Relaxed structures from a DFT study of these cases:
- an inhibitor layer of imidazole (bound by imidazole → C3H3N2* + ½ H2) on bare TiN(100)
- a full inhibitor layer of imidazole (bound by imidazole → C3H3N2* + ½ H2) on bare TiN(100)

They can include metastable forms and reference structures, such as a clean host or a free molecule. Learned potentials proposed many of the starting structures, and made any amorphous part.

A slab (C18H18N92Ti80), relaxed in r2SCAN+rVV10 with the first 80 atoms held:
208
Lattice="13.3585 0 0 0 13.3585 0 0 0 25" pbc="T T F"
N 0 0 6
N 6.679 0 6
Ti 4.676 0.668 6
Ti 11.355 0.668 6
N 2.672 1.336 6
N 9.351 1.336 6
Ti 0.668 2.004 6
Ti 7.347 2.004 6
N 5.343 2.672 6
N 12.023 2.672 6
Ti 3.34 3.34 6
Ti 10.019 3.34 6
N 1.336 4.008 6
N 8.015 4.008 6
Ti 6.011 4.676 6
Ti 12.691 4.676 6
N 4.008 5.343 6
N 10.687 5.343 6
Ti 2.004 6.011 6
Ti 8.683 6.011 6
N 0 6.679 6
N 6.679 6.679 6
Ti 4.676 7.347 6
Ti 11.355 7.347 6
N 2.672 8.015 6
N 9.351 8.015 6
Ti 0.668 8.683 6
Ti 7.347 8.683 6
N 5.343 9.351 6
N 12.023 9.351 6
Ti 3.34 10.019 6
Ti 10.019 10.019 6
N 1.336 10.687 6
N 8.015 10.687 6
Ti 6.011 11.355 6
Ti 12.691 11.355 6
N 4.008 12.023 6
N 10.687 12.023 6
Ti 2.004 12.691 6
Ti 8.683 12.691 6
Ti 0 0 8.112
Ti 6.679 0 8.112
N 4.676 0.668 8.112
N 11.355 0.668 8.112
Ti 2.672 1.336 8.112
Ti 9.351 1.336 8.112
N 0.668 2.004 8.112
N 7.347 2.004 8.112
Ti 5.343 2.672 8.112
Ti 12.023 2.672 8.112
N 3.34 3.34 8.112
N 10.019 3.34 8.112
Ti 1.336 4.008 8.112
Ti 8.015 4.008 8.112
N 6.011 4.676 8.112
N 12.691 4.676 8.112
Ti 4.008 5.343 8.112
Ti 10.687 5.343 8.112
N 2.004 6.011 8.112
N 8.683 6.011 8.112
Ti 0 6.679 8.112
Ti 6.679 6.679 8.112
N 4.676 7.347 8.112
N 11.355 7.347 8.112
Ti 2.672 8.015 8.112
Ti 9.351 8.015 8.112
N 0.668 8.683 8.112
N 7.347 8.683 8.112
Ti 5.343 9.351 8.112
Ti 12.023 9.351 8.112
N 3.34 10.019 8.112
N 10.019 10.019 8.112
Ti 1.336 10.687 8.112
Ti 8.015 10.687 8.112
N 6.011 11.355 8.112
N 12.691 11.355 8.112
Ti 4.008 12.023 8.112
Ti 10.687 12.023 8.112
N 2.004 12.691 8.112
N 8.683 12.691 8.112
N 6.677 0.001 10.25
Ti 11.341 0.647 10.223
Ti 4.667 0.662 10.221
N 2.668 1.333 10.238
N 9.342 1.341 10.243
Ti 0.666 2.003 10.222
Ti 7.321 2.008 10.235
N 12.022 2.667 10.236
Ti 3.373 3.335 10.216
Ti 10.029 3.358 10.222
N 1.338 4.012 10.24
Ti 6.008 4.692 10.216
Ti 12.669 4.69 10.211
Ti 8.683 6.01 10.231
N 0 6.681 10.238
Ti 4.68 7.343 10.243
Ti 11.339 7.324 10.248
Ti 0.676 8.685 10.194
Ti 7.352 8.675 10.216
Ti 10.027 10.031 10.242
N 1.335 10.685 10.249
Ti 5.994 11.362 10.239
Ti 12.685 11.351 10.237
Ti 2.029 12.668 10.224
Ti 8.694 12.684 10.19
N 0.005 13.353 10.246
N 5.347 2.674 10.256
N 8.014 4.004 10.252
N 4.008 5.345 10.26
N 10.68 5.342 10.254
Ti 2.017 6.026 10.252
N 6.681 6.683 10.261
N 2.68 8.018 10.279
N 9.352 8.019 10.26
N 12.017 9.342 10.266
N 5.345 9.35 10.258
Ti 3.339 10.021 10.252
N 8.014 10.688 10.255
N 4.011 12.02 10.258
N 10.691 12.018 10.263
Ti 0 0.001 12.236
Ti 2.661 1.329 12.23
Ti 12.028 2.671 12.227
Ti 1.333 4.006 12.221
Ti -0.001 6.678 12.248
N 0.648 8.693 12.183
N 8.657 12.7 12.206
Ti 6.676 0.016 12.26
N 4.673 0.683 12.323
N 11.374 0.676 12.335
Ti 9.345 1.312 12.261
N 3.313 3.323 12.305
N 10.016 3.315 12.329
Ti 8.003 3.993 12.259
N 6.034 4.703 12.286
N 12.706 4.667 12.332
Ti 4.019 5.343 12.299
N 8.677 5.995 12.3
Ti 9.335 8.014 12.296
N 7.356 8.728 12.267
Ti 5.367 9.347 12.274
Ti 12.019 9.332 12.305
Ti 1.328 10.676 12.299
Ti 8.035 10.724 12.289
N 6.033 11.355 12.339
N 0.668 2.003 12.38
N 7.341 2.001 12.357
Ti 5.323 2.661 12.431
N 2.003 5.998 12.394
Ti 6.684 6.658 12.432
N 4.669 7.345 12.371
N 11.349 7.333 12.372
Ti 2.662 8.008 12.404
N 3.363 10.025 12.351
N 10.027 10.007 12.366
N 12.682 11.361 12.367
Ti 10.713 12.022 12.405
N 1.993 12.69 12.362
Ti 10.696 5.32 12.464
Ti 4.011 12.025 12.458
N 6.987 7.067 14.44
N 5.203 3.102 14.454
N 10.648 5.14 14.502
N 1.913 8.431 14.528
N 4.172 12.145 14.505
N 10.129 12.311 14.487
H 3.41 4.295 14.599
H 9.124 6.897 14.598
C 9.631 0.211 14.685
H 10.272 1.087 14.661
H 0.58 6.768 14.687
C 0.703 7.852 14.683
C 1.636 9.777 14.72
H 9.51 3.333 14.795
C 4.461 4.196 14.849
C 8.241 7.495 14.79
H 2.418 10.513 14.828
C 9.07 11.498 14.825
H 4.035 0.9 14.948
N 13.035 8.69 14.9
H 9.175 10.424 14.925
C 0.276 9.915 14.955
H 4.589 10.099 14.991
N 8.357 0.26 15.082
H 7.139 2.468 15.125
H 5.078 7.806 15.061
C 6.148 7.954 15.064
C 6.373 3.231 15.166
H 11.637 6.938 15.176
H 13.07 10.806 15.192
C 7.992 12.306 15.176
C 10.01 4.176 15.251
C 4.544 11.123 15.333
C 4.217 13.262 15.32
C 11.148 6.015 15.447
H 7.015 12.013 15.539
N 8.246 8.56 15.584
N 5.064 4.965 15.744
C 6.931 8.863 15.761
C 6.273 4.372 15.943
H 6.606 9.673 16.399
N 10.067 4.38 16.548
H 7.005 4.774 16.628
N 4.81 11.492 16.569
C 4.601 12.849 16.57
C 10.786 5.539 16.683
H 4.751 0.085 17.458
H 10.991 5.968 17.651
